Relaxed structures: amorphous Si72Y23Al5 oxynitride with 72% N

A learned potential made each cell by melting and quenching, and DFT then relaxed it at 0 K.

A cell of the glass, with its volume free (Al2N42O17Si31Y10), relaxed in r2SCAN+rVV10:
102
Lattice="10.8449 0 0 0 10.8449 0 0 0 10.8449" pbc="T T T"
O 4.255 5.24 0.023
O 1.791 4.731 0.105
Y 4.007 3.12 0.173
O 10.386 8.736 0.294
O 7.626 9.116 0.401
Si 0.174 4.697 0.483
Al 0.714 1.802 0.579
N 7.439 5.366 0.732
Y 8.632 7.17 0.688
Si 6.674 1.699 0.928
N 10.642 0.26 0.96
N 5.764 0.248 1.134
N 8.13 0.75 1.326
Si 2.661 8.158 1.384
O 3.829 9.315 1.357
Si 7.129 10.16 1.519
N 3.317 1.236 1.716
Si 10.722 9.484 1.828
Si 4.32 10.769 1.915
Si 6.806 4.779 2.141
Si 9.631 0.926 2.229
N 6.619 2.936 2.169
O 3.531 3.863 2.18
N 10.837 4.963 2.158
N 1.13 2.445 2.303
N 2.941 6.782 2.287
N 1.39 8.901 2.346
O 9.487 8.339 2.527
Si 2.772 2.459 2.689
Si 3.785 5.448 2.707
N 5.468 5.718 2.766
N 9.464 2.459 2.958
Si 0.035 3.512 3.11
N 7.073 9.521 3.101
Si 7.892 2.91 3.427
Y 1.002 6.615 3.445
N 10.342 10.633 3.354
N 7.927 4.577 3.501
N 4.482 10.649 3.664
Y 1.908 10.783 3.726
Si 8.357 8.546 3.809
N 7.628 7.014 3.952
Si 5.983 6.597 4.164
Si 5.752 9.661 4.209
N 3.01 5.173 4.252
N 3.012 2.258 4.366
Si 8.547 5.736 4.544
N 0.604 3.804 4.735
O 10.086 6.152 4.675
O 7.405 2.204 4.826
N 5.353 8.108 4.784
Y 5.208 1.721 5.012
Si 2.279 3.697 4.981
Si 10.079 10.23 5.049
N 8.939 9.069 5.261
N 5.627 5.406 5.404
O 0.848 9.396 5.414
O 6.294 10.576 5.528
Si 3.959 5.431 5.665
N 10.233 0.725 6.075
O 8.31 5.242 6.13
N 3.084 4.17 6.449
N 3.72 6.907 6.478
Si 5.053 7.973 6.494
Y 10.566 4.911 6.565
Y 8.404 1.819 6.896
Al 6.691 5.421 6.911
Si 0.749 8.626 6.917
N 0.796 6.894 6.985
N 4.648 9.538 7.186
Si 6.049 10.592 7.222
N 5.905 1.443 7.348
N 6.459 7.316 7.346
Si 0.181 0.324 7.565
N 1.988 0.469 7.644
Si 2.459 6.925 7.565
N 2.237 8.593 7.957
N 10.627 9.521 8
Si 3.189 9.983 7.996
N 1.051 3.497 8.08
O 9.32 3.61 8.104
Si 2.627 4.045 8.078
N 6.457 4.077 8.101
Si 7.57 8.339 8.069
N 7.395 10.008 8.084
Si 5.627 2.681 8.536
N 10.155 1.242 8.724
N 3.793 2.807 8.71
N 2.701 5.685 8.712
Si 2.777 1.362 8.904
Si 10.601 2.883 8.954
O 8.652 7.755 9.102
O 3.778 0.071 9.243
Y 0.424 7.637 9.517
Y 7.897 4.109 9.903
Y 9.206 10.278 9.895
N 6.245 2.437 10.247
O 2.007 1.789 10.251
Si 2.865 5.93 10.428
O 10.238 5.879 10.456
N 10.428 3.191 10.661
N 2.31 7.514 10.689

A cell of the glass, with its volume free (Al2N41O15Si30Y9), relaxed in r2SCAN+rVV10:
97
Lattice="10.4399 0 0 0 10.4399 0 0 0 10.4399" pbc="T T T"
Si 2.556 1.396 0.162
Y 4.012 3.979 0.198
N 8.289 6.628 0.243
Si 10.006 2.868 0.341
N 6.361 1.243 0.383
N 6.608 4.06 0.4
Si 1.931 6.241 0.542
N 1.046 2.023 0.579
N 3.204 7.414 0.617
Si 9.657 5.839 1.001
N 0.477 7.062 1.122
Si 7.014 7.299 1.198
N 3.672 1.924 1.33
Si 3.04 9.021 1.272
N 4.589 9.707 1.312
O 2.318 4.903 1.392
Si 5.063 1.005 1.52
N 10.322 10.123 1.476
N 7.13 8.911 1.669
N 9.58 2.506 2.048
Si 6.287 4.47 2.022
Y 8.061 0.559 2.131
Si 0.512 1.245 2.077
O 4.693 4.245 2.236
Si 0.368 8.551 2.151
N 6.389 6.193 2.288
N 9.416 5.313 2.626
Si 5.728 9.35 2.608
N 1.997 8.927 2.661
N 5.893 0.6 2.975
N 7.174 3.601 3.145
Si 8.851 3.696 3.141
N 1.596 1.21 3.342
Y 2.856 3.365 3.294
N 9.745 8.19 3.462
Si 9.237 6.574 3.803
N 5.331 8.337 3.835
Si 6.077 6.847 3.869
Si 1.933 10.122 4.03
N 8.791 0.445 4.371
N 7.668 6.658 4.486
O 4.45 2.916 4.672
N 9.211 3.41 4.815
Si 9.546 9.418 4.788
O 3.355 9.943 4.79
N 1.491 4.129 4.962
O 5.13 6.065 4.962
Y 5.041 0.919 5.071
Y 6.236 4.108 5.203
N 0.741 9.683 5.31
Si 8.617 1.835 5.398
N 9.917 6.139 5.397
Si 10.388 4.475 5.581
N 6.982 2.01 5.851
Y 4.258 8.138 5.896
Si 8.371 6.696 6.057
N 8.796 8.508 6.211
O 6.087 9.221 6.406
Si 1.889 3.531 6.492
N 2.196 1.871 6.685
O 9.498 1.709 6.792
Al 1.149 0.417 6.871
O 7.411 5.661 6.851
O 2.766 6.687 6.945
Y 0.777 7.775 6.968
Si 7.512 9.234 7.132
N 0.421 4.244 7.287
O 2.444 9.625 7.303
N 4.879 1.262 7.437
N 3.337 3.989 7.351
Si 6.498 1.73 7.46
Si 3.546 2.237 7.67
N 7.597 0.325 8.011
Si 3.116 5.519 8.07
Si 9.185 1.116 8.34
N 9.706 6.542 8.329
O 7.432 8.067 8.398
N 0.193 0.301 8.461
N 6.689 3.081 8.46
Si 0.228 5.152 8.748
N 4.289 8.606 8.811
Y 6.812 5.344 8.925
Si 2.716 9.194 8.85
N 4.506 5.762 9.046
O 1.323 8.329 9.086
O 3.137 2.204 9.295
N 1.839 5.572 9.296
Si 8.815 7.578 9.306
N 8.826 2.072 9.796
Si 4.398 7.266 9.82
Y 6.164 9.661 9.75
O 9.202 9.003 9.855
Si 7.086 2.604 10.047
Al 0.36 9.742 9.981
N 10.027 4.543 10.328
O 5.937 7.379 10.375
N 2.381 10.115 10.36

A cell of the glass, with its volume free (Al2N40O16Si29Y10), relaxed in r2SCAN+rVV10:
97
Lattice="10.469 0 0 0 10.469 0 0 0 10.469" pbc="T T T"
Y 1.159 9.493 0.006
Si 10.021 6.821 0.085
Si 3.041 4.211 0.247
N 4.909 0.037 0.341
Si 6.597 0.292 0.396
Si 1.948 2.03 0.424
N 8.624 5.924 0.546
Y 4.696 7.322 0.463
O 6.957 1.851 0.62
N 3.282 5.628 1.081
N 0.68 1.243 1.249
N 3.317 2.675 1.293
Si 6.83 3.353 1.302
Al 7.588 7.193 1.369
O 0.382 6.718 1.489
O 8.42 3.375 1.678
N 6.759 10.098 1.948
Si 5.03 10.236 2.099
N 6.127 6.557 2.208
Y 10.161 4.525 2.276
O 8.515 8.328 2.448
N 4.241 8.798 2.389
N 1.415 9.388 2.371
N 5.654 3.616 2.553
Si 0.661 0.378 2.742
Si 2.772 5.756 2.666
Si 4.213 2.56 2.797
Si 8.004 9.775 3.045
N 9.441 0.284 3.204
Si 5.811 5.235 3.231
O 2.267 7.203 3.226
Si 2.774 8.767 3.227
N 4.92 1.025 3.325
O 1.611 4.815 3.252
Y 10.427 7.683 3.374
O 9.149 5.852 3.607
N 4.147 5.52 3.737
Y 5.358 7.782 4.241
N 1.413 0.709 4.33
N 3.167 2.895 4.274
Si 9.222 1.597 4.443
N 7.678 2.156 4.401
Si 6.433 1.069 4.575
N 10.396 2.895 4.587
N 7.076 9.794 4.563
N 6.586 5.635 4.745
Si 3.554 4.45 4.901
Si 8.212 6.054 4.918
N 3.346 8.931 4.873
Si 1.53 2.344 4.965
O 8.423 7.702 5.217
N 0.646 8.456 5.363
Si 0.545 10.167 5.544
Y 3.685 0.566 5.79
N 9.578 0.546 5.881
N 5.703 1.243 6.059
Si 2.203 8.581 6.125
Si 7.487 8.798 6.053
O 9.051 5.453 6.17
O 6.11 7.995 6.32
N 3.67 4.854 6.439
N 2.11 2.175 6.706
Y 9.222 3.462 6.866
N 1.673 10.131 6.859
Y 5.754 5.876 7.197
Y 0.38 6.564 7.263
N 2.473 7.504 7.337
Si 6.281 2.015 7.403
Si 9.031 0.376 7.492
N 6.315 3.701 7.616
Al 2.649 3.874 7.564
N 0.832 4.301 7.585
N 8.222 9.28 7.6
O 7.916 1.596 7.668
Si 1.486 1.006 7.92
N 4.136 9.809 8.014
Si 3.569 8.241 8.421
O 7.572 6.072 8.487
N 10.325 0.871 8.555
O 4.749 7.14 8.747
N 5.311 1.739 8.822
Si 5.405 3.487 9.091
Si 4.197 0.485 9.243
N 3.762 4.031 9.172
Si 0.355 4.435 9.212
N 9.173 3.849 9.264
N 0.452 6.093 9.385
Si 8.156 8.807 9.368
N 2.453 1.033 9.471
Si 7.927 5.042 9.682
O 7.863 10.423 9.883
O 2.892 8.394 9.956
N 9.688 8.42 9.973
N 6.466 4.231 10.318
O 6.993 8.111 10.335
Y 9.192 1.908 10.402
N 1.334 3.623 10.449

A cell of the glass, with its volume free (Al2N42O17Si31Y10), relaxed in r2SCAN+rVV10:
102
Lattice="10.7947 0 0 0 10.7947 0 0 0 10.7947" pbc="T T T"
Si 5.109 1.963 0.574
N 6.673 2.331 0.639
N 0.813 7.303 0.677
Si 7.872 1.178 0.752
N 4.124 0.67 0.874
N 10.276 4.689 0.897
Si 3.812 9.807 0.891
O 10.396 10.428 0.894
Al 9.929 6.573 0.952
Y 7.337 8.439 1.015
Y 1.798 5.067 1.166
Al 4.572 7.016 1.487
O 9.179 1.822 1.624
N 6.291 6.226 1.561
N 5.013 8.859 1.621
O 2.391 9.518 1.705
N 7.524 10.622 1.733
Si 1.644 8.023 1.962
Si 10.279 0.678 2.121
O 3.206 3.556 2.207
O 2.892 6.937 2.18
N 9.062 7.633 2.17
O 0.77 1.553 2.385
Si 9.789 4.248 2.423
Y 2.797 1.255 2.834
Si 6.863 5.392 2.933
N 8.307 4.527 3.07
Si 5.228 9.088 3.327
N 0.734 8.127 3.443
Si 9.829 8.487 3.375
Si 7.829 10.528 3.39
N 0.211 4.616 3.497
N 9.76 10.346 3.495
Si 3.913 3.96 3.616
N 5.471 4.618 3.675
N 6.909 9.018 3.702
O 4.762 7.532 3.774
N 4.427 10.361 4.097
N 2.917 5.226 4.313
O 3.97 2.508 4.381
N 1.804 0.074 4.46
N 7.536 0.81 4.64
N 7.096 6.238 4.636
Si 3.741 6.691 4.736
Si 1.275 4.86 4.79
Si 7.337 7.913 4.959
N 9.052 8.097 4.984
Si 0.25 10.766 5.02
Y 9.345 5.56 5.055
Si 1.071 7.885 5.131
Si 3.094 10.049 5.102
Si 5.899 5.155 5.265
N 2.839 8.083 5.386
Y 5.544 1.433 5.507
N 10.238 1.367 5.646
N 0.762 6.313 5.639
O 4.713 6.094 5.935
Si 8.605 0.858 5.967
N 1.19 3.696 6.008
N 0.313 9.248 5.961
N 6.229 3.788 6.218
O 6.747 8.277 6.432
Si 10.645 2.848 6.596
Si 9.535 8.815 6.573
N 9.223 3.949 6.681
N 3.342 10.176 6.765
N 8.756 10.272 7.025
Si 3.276 8.501 7.098
N 7.75 1.698 7.206
Si 7.715 3.415 7.208
O 5.054 1.914 7.629
Y 1.942 5.236 7.635
Si 5.386 3.526 7.796
N 9.456 7.652 7.768
N 4.664 8.2 8.027
Si 6.287 8.606 8.005
N 2.395 7.55 8.228
Si 7.824 0.333 8.301
N 0.051 2.451 8.265
N 3.961 4.238 8.304
N 6.404 10.241 8.469
Y 4.235 0.139 8.642
N 6.904 3.952 8.63
Si 1.031 1.229 8.833
O 0.319 5.759 8.836
Si 8.534 7.568 9.139
N 2.605 1.65 9.15
N 6.881 7.555 9.232
N 0.435 10.492 9.164
Y 0.529 7.923 9.261
Si 3.731 7.682 9.39
Si 3.155 3.231 9.463
Y 9.914 4.218 9.463
N 8.527 0.692 9.923
O 1.928 4.119 10.028
O 9.158 8.885 10.094
Si 9.866 10.425 10.146
Y 6.025 5.391 10.161
O 8.927 6.399 10.239
O 3.545 9.236 10.154
N 4.12 6.557 10.534
O 4.368 3.184 10.614

A cell of the glass, with its volume free (Al2N41O15Si30Y9), relaxed in r2SCAN+rVV10:
97
Lattice="10.5835 0 0 0 10.5835 0 0 0 10.5835" pbc="T T T"
Si 5.47 6.608 0.058
N 2.584 3.546 0.278
N 8.063 1.087 0.53
Y 1.866 1.252 0.485
O 8.168 8.886 0.559
Si 9.104 10.227 0.734
Si 8.851 2.711 0.939
Y 2.732 7.967 0.937
Si 3.536 4.659 1.132
Si 10.137 6.477 1.24
Si 6.688 8.38 1.231
O 0.378 5.055 1.365
N 6.365 6.623 1.497
O 10.214 2.067 1.739
O 2.374 10.044 1.731
N 0.674 7.505 1.994
N 7.815 3.394 2.086
N 4.704 3.913 2.154
O 2.984 5.865 2.232
O 8.858 6.24 2.175
N 10.037 10.059 2.195
Al 7.375 5.225 2.27
Y 6.495 1.252 2.407
N 6.286 9.489 2.418
O 3.351 1.43 2.458
Si 10.043 0.986 2.997
Si 0.32 8.778 2.97
Si 3.862 2.851 3.144
Si 2.446 0.129 3.307
Y 1.114 5.42 3.38
N 8.547 1.095 3.82
N 0.973 1.129 3.853
N 2.561 3.615 3.862
Y 4.475 5.714 3.923
N 1.716 9.185 3.942
N 6.824 5.027 4.047
Si 5.857 8.921 3.981
O 10.519 3.677 4.202
N 4.37 8.088 4.198
O 5.006 2.258 4.272
O 9.986 8.395 4.301
Y 8.374 3.374 4.446
Si 1.271 2.746 4.496
N 7.071 7.795 4.543
O 3.398 0.232 4.689
N 6.087 10.493 4.794
Si 2.812 8.152 4.867
N 2.349 6.444 5.026
Si 8.618 8.109 5.113
Si 7.685 0.485 5.212
Si 7.138 6.169 5.225
Si 4.756 0.9 5.309
N 8.846 6.478 5.781
O 7.423 1.933 5.933
Y 0.523 9.942 5.94
N 8.508 9.678 5.961
O 1.446 2.711 6.077
N 6.21 5.745 6.551
N 2.187 8.462 6.553
Si 2.007 6.621 6.701
N 4.651 1.352 6.894
Y 5.819 3.307 7.102
Si 9.607 5.532 7.099
N 9.691 3.729 7.265
Si 0.508 2.591 7.398
N 0.226 0.922 7.489
N 0.555 6.209 7.568
Si 8.315 9.279 7.677
N 3.337 6.61 7.812
Si 6.922 6.431 7.966
N 10.001 8.933 7.988
N 7.046 8.226 8.123
Si 3.003 8.329 8.137
N 4.315 9.367 8.163
N 8.368 5.529 8.305
Si 4.428 0.536 8.38
N 4.076 3.923 8.368
N 8.388 0.146 8.568
Si 10.076 10.57 8.633
N 1.406 3.013 8.7
Si 8.538 3.795 8.722
N 7.185 2.76 8.786
Si 4.194 5.52 8.805
Al 0.334 7.653 8.901
Si 5.776 9.116 9.027
N 5.838 5.961 9.14
Si 3.002 2.948 9.214
N 5.931 0.239 9.264
Si 7.332 1.176 9.395
N 3.361 1.286 9.445
N 1.947 8.326 9.469
Y 0.697 4.672 9.853
N 9.394 3.501 10.148
O 10.129 6.777 10.221
O 10.415 10.541 10.263
N 3.873 5.91 10.54
N 5.473 8.345 10.531

A cell of the glass, with its volume free (Al2N42O17Si31Y10), relaxed in r2SCAN+rVV10:
102
Lattice="10.7528 0 0 0 10.7528 0 0 0 10.7528" pbc="T T T"
N 8.425 1.947 0.024
N 10.654 9.285 0.052
N 0.626 1.079 0.431
N 6.561 6.324 0.415
Si 3.294 7.195 0.405
Si 0.149 7.473 0.351
Si 10.119 2.292 0.457
Si 7.062 2.775 0.63
N 4.313 8.532 0.724
N 6.862 9.744 0.942
Si 5.739 0.302 1.231
Y 8.103 7.755 1.222
N 2.15 9.817 1.477
O 7.405 4.039 1.668
N 10.436 6.634 1.729
O 6.484 1.659 1.758
N 2.597 4.23 1.829
Si 6.458 5.468 1.843
Si 1.205 0.388 1.929
Y 8.634 0.275 1.967
N 2.931 7.06 2.059
N 9.842 2.445 2.165
Si 3.328 8.791 2.218
O 4.781 10.675 2.467
N 5.038 5.052 2.604
Si 3.382 5.54 2.634
O 7.549 6.22 2.875
N 10.647 0.069 3.025
N 1.809 1.569 3.011
Y 9.268 4.488 2.989
Si 2.203 3.245 3.141
Si 10.458 7.29 3.301
N 9.191 8.512 3.267
Si 0.104 1.945 3.551
N 0.682 3.616 3.945
O 6.181 8.812 3.909
N 3.493 9.175 3.891
O 8.014 0.351 3.979
Si 5.05 9.96 3.965
N 0.868 8.275 4.108
Si 10.386 9.506 4.083
O 3.514 3.043 4.16
O 2.782 5.648 4.189
Y 5.581 3.626 4.284
O 9.951 6.138 4.4
O 8.031 3.439 4.604
Y 7.677 7.809 4.901
N 5.153 0.457 5.066
N 10.201 1.583 5.146
Si 2.299 8.698 5.085
Si 8.824 0.494 5.343
Y 3.106 1.155 5.335
Y 0.73 5.038 5.618
Si 3.55 6.037 5.614
N 5.139 5.462 5.655
N 9.711 9.786 5.695
N 1.753 10.106 5.922
Si 8.151 2.984 6.18
N 2.879 7.502 6.152
N 7.753 1.253 6.536
Al 6.009 0.133 6.603
O 2.647 5.074 6.632
Si 0.116 1.991 6.653
O 1.639 2.68 6.714
O 6.754 9.216 6.744
N 7.067 4.023 6.929
Si 0.367 9.898 6.899
N 4.409 3.084 7.052
N 9.695 3.196 7.07
Si 5.362 4.467 7.063
N 8.073 6.953 7.618
O 4.704 0.169 7.818
N 0.128 0.707 7.821
Si 2.921 3.233 7.816
Si 7.413 5.289 8.018
N 0.093 5.545 7.953
N 0.294 8.611 8.005
Si 7.306 8.511 8.136
Y 2.134 6.646 8.254
N 5.801 5.478 8.44
Si 10.07 4.067 8.548
Si 9.469 6.37 8.558
Y 8.688 1.089 8.702
N 8.445 9.603 8.834
O 2.451 4.367 8.892
N 2.926 1.931 9.078
N 8.659 4.872 9.064
Si 3.868 0.49 9.166
N 6.011 8.174 9.281
Si 9.929 8.884 9.251
Al 1.149 1.441 9.421
O 2.488 10.224 9.474
N 10.672 2.926 9.647
Si 5.581 6.493 9.787
N 9.604 7.281 9.961
N 3.948 6.124 10.097
N 5.018 0.178 10.422
O 5.803 3.177 10.497
N 1.768 7.658 10.455
Y 3.712 3.838 10.624
Si 5.59 9.226 10.578
Si 1.644 9.421 10.643
